Relaxed structures: Fm-3m Pb(110) on P3121 Te(10-10)

3 cells of Pb(110) on 2 of Te(10-10), with [1-1-2] along [0001]; the film is strained by +3.9% and −2.1% in the plane and −0.5% along its normal. The learned potential PET-MAD placed the film on the substrate, for up to three pairs of terminations. DFT then relaxed up to 6 Å on each side of the interface, with the rest of the substrate held and the rest of the film rigid, and the same atoms of each slab alone.

The interface (Pb21Te36), relaxed in r2SCAN+rVV10:
57
Lattice="0 5.9503 0 -8.9331 0 0 0 0 48" pbc="T T F"
Te -6.184 5.838 6.992
Te -1.718 5.838 6.992
Te -7.864 1.902 7.905
Te -3.398 1.902 7.905
Te -6.116 3.876 9.017
Te -1.65 3.876 9.017
Te -8.361 5.936 10.912
Te -3.894 5.936 10.912
Te -5.651 1.983 11.926
Te -1.185 1.983 11.926
Te -8.341 3.967 12.952
Te -3.874 3.967 12.952
Te -6.107 0 14.768
Te -1.641 0 14.768
Te -7.885 1.983 15.794
Te -3.418 1.983 15.794
Te -6.107 3.967 16.82
Te -1.641 3.967 16.82
Te -8.341 0 18.636
Te -3.874 0 18.636
Te -5.651 1.983 19.662
Te -1.185 1.983 19.662
Te -8.341 3.967 20.688
Te -3.874 3.967 20.688
Te -6.107 0 22.504
Te -1.641 0 22.504
Te -7.885 1.983 23.53
Te -3.418 1.983 23.53
Te -1.627 3.946 24.542
Te -6.05 4.005 24.572
Te -8.413 5.878 26.221
Te -3.786 5.649 26.794
Te -1.58 1.511 27.145
Te -5.52 1.758 27.627
Te -7.961 3.959 28.291
Pb -6.755 0.309 30.142
Pb -4.834 3.574 30.107
Te -2.179 4.997 30.132
Pb -0.818 1.997 30.33
Pb -3.913 0.996 32.151
Pb -6.906 2.991 32.585
Pb -0.502 5.013 32.618
Pb -1.079 2.072 33.988
Pb -3.911 4.058 33.985
Pb -6.66 0.109 34.198
Pb -4.087 1.175 35.928
Pb -7.065 3.159 35.928
Pb -1.11 5.142 35.928
Pb -7.062 0.183 37.661
Pb -1.107 2.166 37.661
Pb -4.085 4.15 37.661
Pb -4.098 1.175 39.485
Pb -7.075 3.159 39.485
Pb -1.12 5.142 39.485
Pb -7.062 0.18 40.946
Pb -1.107 2.164 40.946
Pb -4.085 4.147 40.946

The strained slab of Fm-3m Pb(110) alone (Pb21), relaxed in r2SCAN+rVV10:
21
Lattice="0 5.9503 0 -8.9331 0 0 0 0 24" pbc="T T F"
Pb -7.032 0.115 6.999
Pb -1.076 2.099 6.999
Pb -4.054 4.082 6.999
Pb -4.057 1.106 8.383
Pb -7.035 3.089 8.383
Pb -1.08 5.072 8.383
Pb -7.026 0.114 10.238
Pb -1.07 2.097 10.238
Pb -4.048 4.081 10.238
Pb -4.052 1.106 12.016
Pb -7.03 3.09 12.016
Pb -1.075 5.073 12.016
Pb -7.027 0.114 13.748
Pb -1.072 2.097 13.748
Pb -4.05 4.081 13.748
Pb -4.063 1.106 15.572
Pb -7.04 3.09 15.572
Pb -1.085 5.073 15.572
Pb -7.027 0.111 17.033
Pb -1.072 2.095 17.033
Pb -4.05 4.078 17.033
